Relaxed structures: I4/mmm In(001) on P63/mcm Nb5N6(10-10)

10 cells of In(001) on 2 of Nb5N6(10-10), with [3-10] along [0001]; the film is strained by −0.6% and −0.7% in the plane and +1.7% along its normal. The learned potential PET-MAD placed the film on the substrate, for up to three pairs of terminations. DFT then relaxed up to 6 Å on each side of the interface, with the rest of the substrate held and the rest of the film rigid, and the same atoms of each slab alone.

The interface (In50N72Nb60), relaxed in r2SCAN+rVV10:
182
Lattice="0 10.3869 0 -10.3995 0 0 0 0 38.4" pbc="T T F"
N -9.639 1.29 7.271
N -4.44 1.29 7.271
Nb -5.894 2.599 7.29
Nb -0.695 2.599 7.29
N -9.639 3.904 7.271
N -4.439 3.904 7.271
N -5.956 6.483 7.275
N -0.756 6.483 7.275
Nb -9.706 7.793 7.294
Nb -4.506 7.793 7.294
N -5.959 9.1 7.275
N -0.759 9.1 7.275
Nb -5.202 0.007 8.52
Nb -0.002 0.007 8.52
Nb -10.398 5.193 8.52
Nb -5.198 5.193 8.52
Nb -8.634 2.598 8.638
Nb -3.434 2.598 8.638
Nb -6.965 7.793 8.639
Nb -1.765 7.793 8.639
N -6.896 1.284 8.665
N -1.696 1.284 8.665
N -6.896 3.911 8.666
N -1.696 3.911 8.666
N -8.704 6.478 8.67
N -3.504 6.478 8.67
N -8.704 9.105 8.669
N -3.504 9.105 8.669
N -9.472 1.284 10.129
N -4.272 1.284 10.129
N -9.475 3.911 10.129
N -4.276 3.911 10.129
N -6.126 6.478 10.128
N -0.926 6.478 10.128
N -6.125 9.103 10.13
N -0.925 9.103 10.13
Nb -7.8 0 10.216
Nb -2.6 0 10.216
Nb -6.015 2.596 10.211
Nb -0.816 2.596 10.211
Nb -7.796 5.19 10.213
Nb -2.596 5.19 10.213
Nb -9.583 7.791 10.212
Nb -4.383 7.791 10.212
N -6.952 1.268 11.665
N -1.752 1.268 11.665
Nb -8.687 2.598 11.683
Nb -3.487 2.598 11.683
N -6.948 3.927 11.666
N -1.748 3.927 11.666
N -8.646 6.463 11.664
N -3.446 6.463 11.664
Nb -6.912 7.791 11.684
Nb -1.712 7.791 11.684
N -8.652 9.121 11.666
N -3.453 9.121 11.666
Nb -6.043 2.597 13.13
Nb -0.843 2.597 13.13
Nb -9.556 7.79 13.13
Nb -4.356 7.79 13.13
Nb -7.8 0 13.171
Nb -2.6 0 13.171
N -9.515 1.266 13.202
N -4.315 1.266 13.202
N -9.515 3.927 13.202
N -4.315 3.927 13.202
Nb -7.8 5.193 13.171
Nb -2.6 5.193 13.171
N -6.084 6.46 13.202
N -0.885 6.46 13.202
N -6.084 9.12 13.202
N -0.885 9.12 13.202
N -6.905 1.257 14.641
N -1.704 1.259 14.638
N -6.905 3.935 14.642
N -1.705 3.934 14.639
N -8.691 6.453 14.641
N -3.491 6.452 14.642
N -8.691 9.126 14.642
N -3.493 9.126 14.644
Nb -5.195 0.003 14.709
Nb -8.631 2.598 14.708
Nb -3.429 2.594 14.705
Nb -5.196 5.187 14.704
Nb -0.002 5.197 14.711
Nb -6.964 7.789 14.71
Nb -1.767 7.789 14.71
Nb -10.398 10.385 14.704
N -9.549 1.265 16.16
N -4.346 1.257 16.162
Nb -6.085 2.593 16.163
Nb -0.885 2.597 16.157
N -9.556 3.93 16.166
N -4.349 3.926 16.157
N -6.036 6.456 16.166
N -0.851 6.458 16.169
Nb -9.51 7.789 16.162
Nb -4.306 7.785 16.17
N -6.035 9.119 16.168
N -0.849 9.123 16.165
Nb -8.596 2.597 17.646
Nb -3.388 2.591 17.621
Nb -6.998 7.783 17.65
Nb -1.804 7.784 17.647
Nb -10.394 0.008 17.723
N -6.878 1.289 17.722
N -1.683 1.29 17.711
N -6.87 3.894 17.719
N -1.685 3.905 17.721
Nb -5.178 5.209 17.733
Nb -0.006 5.192 17.735
N -8.71 6.481 17.719
N -8.709 9.092 17.719
N -3.513 9.081 17.738
Nb -5.187 10.37 17.738
N -3.501 6.47 17.751
N -9.445 1.248 19.115
N -4.239 1.246 19.122
N -9.449 3.95 19.125
N -4.267 3.935 19.078
Nb -7.789 5.187 19.076
N -6.139 6.428 19.126
N -6.147 9.132 19.121
N -0.937 9.143 19.111
Nb -7.799 10.385 19.07
Nb -2.58 10.378 19.104
Nb -5.851 2.577 19.166
Nb -0.658 2.596 19.167
Nb -2.569 5.185 19.17
N -0.943 6.435 19.162
Nb -9.734 7.788 19.171
Nb -4.557 7.777 19.206
In -3.452 2.913 21.158
In -1.342 7.383 21.417
In -1.125 0.845 21.575
In -6.472 0.918 21.575
In -6.768 4.002 21.585
In -0.398 4.162 21.633
In -4.096 5.989 21.627
In -8.616 6.418 21.575
In -8.962 9.473 21.581
In -3.82 9.522 21.587
In -6.182 7.846 22.766
In -4.248 1.286 23.862
In -8.368 2.996 23.939
In -2.155 5.3 23.995
In -0.201 9.504 24.048
In -5.284 4.455 24.139
In -1.137 2.285 24.166
In -3.251 8.345 24.226
In -7.384 10.329 24.231
In -9.451 6.302 24.307
In -2.203 0.084 26.359
In -9.483 1.122 26.359
In -6.363 2.161 26.359
In -3.243 3.2 26.359
In -0.123 4.238 26.359
In -7.403 5.277 26.359
In -4.283 6.316 26.359
In -1.163 7.354 26.359
In -8.443 8.393 26.359
In -5.323 9.432 26.359
In -7.402 0.076 28.722
In -4.282 1.115 28.722
In -1.163 2.154 28.722
In -8.442 3.192 28.722
In -5.322 4.231 28.722
In -2.202 5.27 28.722
In -9.482 6.308 28.722
In -6.362 7.347 28.722
In -3.242 8.386 28.722
In -0.122 9.424 28.722
In -2.202 0.082 31.103
In -9.482 1.121 31.103
In -6.362 2.159 31.103
In -3.242 3.198 31.103
In -0.122 4.237 31.103
In -7.402 5.275 31.103
In -4.282 6.314 31.103
In -1.162 7.353 31.103
In -8.442 8.391 31.103
In -5.322 9.43 31.103

The strained slab of I4/mmm In(001) alone (In50), relaxed in r2SCAN+rVV10:
50
Lattice="0 10.3869 0 -10.3995 0 0 0 0 23.04" pbc="T T F"
In -9.394 0.947 6.777
In -6.274 1.986 6.777
In -3.154 3.024 6.777
In -0.034 4.063 6.777
In -7.314 5.102 6.777
In -4.194 6.14 6.777
In -1.074 7.179 6.777
In -8.354 8.218 6.777
In -5.234 9.257 6.777
In -2.114 10.295 6.777
In -4.194 0.944 9.158
In -1.074 1.982 9.158
In -8.354 3.021 9.158
In -5.234 4.06 9.158
In -2.114 5.098 9.158
In -9.394 6.137 9.158
In -6.274 7.176 9.158
In -3.154 8.214 9.158
In -0.034 9.253 9.158
In -7.314 10.292 9.158
In -9.394 0.946 11.52
In -6.274 1.985 11.52
In -3.154 3.024 11.52
In -0.034 4.062 11.52
In -7.314 5.101 11.52
In -4.194 6.14 11.52
In -1.074 7.179 11.52
In -8.354 8.217 11.52
In -5.234 9.256 11.52
In -2.114 10.295 11.52
In -4.193 0.939 13.883
In -1.073 1.978 13.883
In -8.353 3.016 13.883
In -5.233 4.055 13.883
In -2.113 5.094 13.883
In -9.393 6.132 13.883
In -6.273 7.171 13.883
In -3.153 8.21 13.883
In -0.033 9.248 13.883
In -7.313 10.287 13.883
In -9.393 0.945 16.263
In -6.273 1.983 16.263
In -3.153 3.022 16.263
In -0.033 4.061 16.263
In -7.313 5.099 16.263
In -4.193 6.138 16.263
In -1.073 7.177 16.263
In -8.353 8.216 16.263
In -5.233 9.254 16.263
In -2.113 10.293 16.263

The interface (In50N72Nb60), relaxed in r2SCAN+rVV10:
182
Lattice="0 10.3869 0 -10.3995 0 0 0 0 38.4" pbc="T T F"
N -5.897 6.431 6.921
N -0.698 6.431 6.921
N -5.897 9.153 6.918
N -0.697 9.153 6.918
Nb -9.706 7.79 6.968
Nb -4.507 7.79 6.968
N -8.701 6.457 8.345
N -3.501 6.457 8.345
Nb -6.958 7.79 8.294
Nb -1.758 7.79 8.294
N -8.701 9.125 8.341
N -3.502 9.125 8.341
N -6.915 1.235 8.374
N -1.715 1.235 8.374
Nb -8.427 2.609 8.407
Nb -3.228 2.609 8.407
N -6.912 3.962 8.37
N -1.712 3.962 8.37
Nb -5.366 5.254 8.402
Nb -0.166 5.254 8.402
Nb -5.374 10.322 8.408
Nb -0.174 10.322 8.408
N -9.489 1.32 9.757
N -4.29 1.32 9.757
N -9.494 3.88 9.771
N -4.294 3.88 9.771
N -6.099 6.459 9.797
N -0.899 6.459 9.797
N -6.1 9.117 9.801
N -0.9 9.117 9.801
Nb -7.866 0.032 9.852
Nb -2.666 0.032 9.852
Nb -6.004 2.6 9.854
Nb -0.804 2.6 9.854
Nb -7.862 5.161 9.852
Nb -2.662 5.161 9.852
Nb -9.528 7.792 9.888
Nb -4.329 7.792 9.888
N -6.969 1.261 11.343
N -1.769 1.261 11.343
N -6.964 3.934 11.343
N -1.764 3.934 11.343
Nb -8.693 2.599 11.366
Nb -3.493 2.599 11.366
N -8.634 6.477 11.36
N -3.435 6.477 11.36
Nb -6.897 7.791 11.367
Nb -1.698 7.791 11.367
N -8.641 9.108 11.362
N -3.441 9.108 11.362
Nb -7.8 0 12.847
Nb -2.6 0 12.847
Nb -6.043 2.597 12.807
Nb -0.843 2.597 12.807
Nb -7.8 5.193 12.847
Nb -2.6 5.193 12.847
Nb -9.556 7.79 12.807
Nb -4.356 7.79 12.807
N -9.515 1.266 12.878
N -4.315 1.266 12.878
N -9.515 3.927 12.878
N -4.315 3.927 12.878
N -6.084 6.46 12.878
N -0.885 6.46 12.878
N -6.084 9.12 12.878
N -0.885 9.12 12.878
Nb -5.2 0 14.348
Nb 0 0 14.348
N -6.915 1.266 14.317
N -1.715 1.266 14.317
N -6.915 3.927 14.317
N -1.715 3.927 14.317
Nb -5.2 5.193 14.348
Nb 0 5.193 14.348
N -8.684 6.46 14.317
N -3.485 6.46 14.317
N -8.684 9.12 14.317
N -3.485 9.12 14.317
Nb -8.643 2.597 14.388
Nb -3.443 2.597 14.388
Nb -6.956 7.79 14.388
Nb -1.756 7.79 14.388
N -9.572 1.266 15.838
N -4.367 1.263 15.834
Nb -6.104 2.596 15.841
Nb -0.906 2.597 15.842
N -9.563 3.923 15.831
N -4.364 3.921 15.83
Nb -9.5 7.785 15.848
Nb -4.301 7.783 15.847
N -6.02 6.451 15.851
N -0.819 6.456 15.851
N -6.019 9.117 15.853
N -0.827 9.123 15.85
Nb -8.655 2.6 17.283
Nb -3.452 2.595 17.284
Nb -6.999 7.769 17.324
Nb -1.796 7.788 17.317
N -6.891 1.275 17.356
N -1.697 1.276 17.372
N -6.902 3.919 17.366
N -1.693 3.916 17.369
Nb -10.314 5.192 17.379
Nb -5.113 5.193 17.386
N -8.691 6.478 17.401
N -3.481 6.469 17.408
N -8.688 9.083 17.407
N -3.48 9.081 17.415
Nb -10.335 10.354 17.38
Nb -5.118 10.359 17.388
Nb -7.614 0.004 18.786
Nb -2.45 0.033 18.824
N -9.495 1.26 18.795
N -4.294 1.262 18.799
N -9.488 3.935 18.836
N -4.291 3.926 18.829
Nb -7.663 5.146 18.822
Nb -2.434 5.157 18.829
N -6.087 6.405 18.793
N -0.91 6.437 18.796
N -6.099 9.104 18.825
N -0.939 9.135 18.837
Nb -6.026 2.583 18.893
Nb -0.821 2.603 18.907
Nb -9.734 7.809 18.879
Nb -4.515 7.78 18.865
N -7.048 1.209 20.243
N -1.879 1.304 20.272
Nb -8.621 2.551 20.263
Nb -3.423 2.618 20.277
N -7.067 3.874 20.275
N -1.853 3.956 20.305
In -7.682 7.453 20.934
In -9.544 9.743 21.238
In -3.769 6.238 21.432
In -4.067 9.187 21.405
In -0.607 6.986 21.752
In -5.577 1.322 21.91
In -0.214 3.942 21.894
In -6.512 5.07 22.101
In -1.67 0.298 22.295
In -3.848 3.673 23.137
In -8.548 1.366 23.152
In -6.758 9.165 23.186
In -2.507 7.96 24.07
In -6.6 3.129 24.333
In -8.694 5.832 24.293
In -9.765 8.888 24.416
In -3.718 0.667 24.548
In -1.514 4.981 24.499
In -0.625 1.923 24.557
In -5.418 6.925 24.553
In -8.738 0.743 26.736
In -5.618 1.782 26.736
In -2.498 2.821 26.736
In -9.778 3.859 26.736
In -6.658 4.898 26.736
In -3.538 5.937 26.736
In -0.419 6.975 26.736
In -7.698 8.014 26.736
In -4.578 9.053 26.736
In -1.459 10.091 26.736
In -3.538 0.736 29.099
In -0.418 1.774 29.099
In -7.697 2.813 29.099
In -4.578 3.852 29.099
In -1.458 4.891 29.099
In -8.737 5.929 29.099
In -5.618 6.968 29.099
In -2.498 8.007 29.099
In -9.777 9.045 29.099
In -6.657 10.084 29.099
In -8.737 0.741 31.48
In -5.617 1.78 31.48
In -2.497 2.819 31.48
In -9.777 3.857 31.48
In -6.657 4.896 31.48
In -3.537 5.935 31.48
In -0.417 6.973 31.48
In -7.697 8.012 31.48
In -4.577 9.051 31.48
In -1.457 10.09 31.48

The interface (In50N72Nb60), relaxed in r2SCAN+rVV10:
182
Lattice="0 10.3869 0 -10.3995 0 0 0 0 38.4" pbc="T T F"
N -6.847 1.208 7.383
N -1.647 1.208 7.383
N -6.845 3.986 7.378
N -1.645 3.986 7.378
N -8.75 6.404 7.387
N -3.55 6.404 7.387
N -8.754 9.18 7.382
N -3.554 9.18 7.382
Nb -8.361 2.602 7.475
Nb -3.161 2.602 7.475
Nb -7.24 7.792 7.477
Nb -2.04 7.792 7.477
Nb -5.199 0.002 7.606
Nb 0 0.002 7.606
Nb -10.395 5.19 7.599
Nb -5.196 5.19 7.599
N -9.504 1.274 8.838
N -4.304 1.274 8.838
N -9.51 3.923 8.846
N -4.31 3.923 8.846
N -6.092 6.465 8.836
N -0.892 6.465 8.836
N -6.09 9.114 8.844
N -0.89 9.114 8.844
Nb -7.795 0.001 8.878
Nb -2.595 0.001 8.878
Nb -6.025 2.6 8.914
Nb -0.825 2.6 8.914
Nb -7.795 5.187 8.874
Nb -2.595 5.187 8.874
Nb -9.576 7.791 8.915
Nb -4.377 7.791 8.915
N -6.965 1.273 10.414
N -1.765 1.273 10.414
Nb -8.692 2.598 10.425
Nb -3.492 2.598 10.425
N -6.961 3.922 10.414
N -1.761 3.922 10.414
N -8.631 6.467 10.415
N -3.431 6.467 10.415
Nb -6.906 7.79 10.428
Nb -1.707 7.79 10.428
N -8.637 9.115 10.415
N -3.437 9.115 10.415
N -9.508 1.272 11.932
N -4.308 1.272 11.932
Nb -6.037 2.596 11.864
Nb -0.837 2.596 11.864
N -9.512 3.922 11.93
N -4.312 3.922 11.93
Nb -7.802 5.191 11.899
Nb -2.603 5.191 11.899
N -6.091 6.464 11.936
N -0.891 6.464 11.936
Nb -9.562 7.79 11.865
Nb -4.362 7.79 11.865
N -6.088 9.117 11.931
N -0.889 9.117 11.931
Nb -7.8 10.384 11.898
Nb -2.601 10.384 11.898
Nb -5.2 0 13.396
Nb 0 0 13.396
N -6.915 1.266 13.364
N -1.715 1.266 13.364
Nb -8.643 2.597 13.436
Nb -3.443 2.597 13.436
N -6.915 3.927 13.364
N -1.715 3.927 13.364
Nb -5.2 5.193 13.396
Nb 0 5.193 13.396
N -8.684 6.46 13.364
N -3.485 6.46 13.364
Nb -6.956 7.79 13.436
Nb -1.756 7.79 13.436
N -8.684 9.12 13.364
N -3.485 9.12 13.364
N -9.568 1.258 14.894
N -4.37 1.258 14.897
Nb -6.096 2.599 14.899
Nb -0.899 2.599 14.895
N -9.567 3.938 14.893
N -4.371 3.939 14.899
N -6.03 6.448 14.897
N -0.829 6.452 14.894
Nb -9.503 7.791 14.896
Nb -4.303 7.788 14.901
N -6.028 9.129 14.898
N -0.833 9.131 14.893
Nb -8.624 2.6 16.343
Nb -3.425 2.598 16.345
Nb -6.976 7.785 16.343
Nb -1.776 7.794 16.345
Nb -0.003 0.005 16.423
N -6.884 1.288 16.425
N -1.69 1.276 16.421
N -6.886 3.921 16.434
N -1.69 3.916 16.42
Nb -10.391 5.196 16.43
Nb -5.208 5.193 16.444
N -8.709 6.475 16.423
N -3.514 6.467 16.43
N -8.712 9.113 16.419
N -3.513 9.102 16.431
Nb -5.192 10.386 16.434
N -9.499 1.255 17.866
N -4.294 1.27 17.89
Nb -6 2.6 17.948
Nb -0.811 2.603 17.931
N -9.501 3.926 17.882
N -4.293 3.933 17.887
N -6.111 6.449 17.897
N -0.899 6.46 17.867
Nb -9.598 7.796 17.931
Nb -4.401 7.782 17.949
N -6.096 9.113 17.883
N -0.898 9.136 17.883
Nb -7.822 5.201 18.019
Nb -2.589 5.19 17.979
Nb -7.757 10.379 17.981
Nb -2.626 10.383 18.017
N -7.01 1.275 19.274
N -1.774 1.28 19.276
N -7.029 3.896 19.299
N -1.818 3.92 19.289
N -8.595 6.482 19.28
N -3.351 6.487 19.309
Nb -1.792 7.788 19.349
N -8.608 9.112 19.308
N -3.385 9.098 19.286
Nb -8.604 2.578 19.356
Nb -3.364 2.573 19.369
Nb -7.048 7.837 19.354
In -10.223 0.197 20.418
In -5.646 1.18 21.071
In -0.46 3.709 21.088
In -9.998 6.573 21.063
In -4.625 8.684 21.145
In -6.237 4.234 21.356
In -3.468 5.434 21.369
In -1.547 8.92 22.134
In -2.684 1.758 22.194
In -7.255 7.211 22.27
In -8.392 2.003 22.402
In -6.988 9.972 23.717
In -8.766 4.702 23.916
In -2.585 6.809 24.028
In -0.308 0.723 24.088
In -4.832 2.777 24.133
In -1.476 3.889 24.078
In -9.754 7.912 24.069
In -3.783 9.924 24.083
In -5.613 5.936 24.272
In -5.703 0.727 26.376
In -2.583 1.766 26.376
In -9.863 2.804 26.376
In -6.743 3.843 26.376
In -3.623 4.882 26.376
In -0.503 5.92 26.376
In -7.783 6.959 26.376
In -4.663 7.998 26.376
In -1.543 9.037 26.376
In -8.823 10.075 26.376
In -0.502 0.72 28.738
In -7.782 1.758 28.738
In -4.662 2.797 28.738
In -1.542 3.836 28.738
In -8.822 4.874 28.738
In -5.702 5.913 28.738
In -2.582 6.952 28.738
In -9.862 7.99 28.738
In -6.742 9.029 28.738
In -3.622 10.068 28.738
In -5.702 0.725 31.119
In -2.582 1.764 31.119
In -9.861 2.803 31.119
In -6.742 3.841 31.119
In -3.622 4.88 31.119
In -0.502 5.919 31.119
In -7.782 6.957 31.119
In -4.662 7.996 31.119
In -1.542 9.035 31.119
In -8.822 10.073 31.119
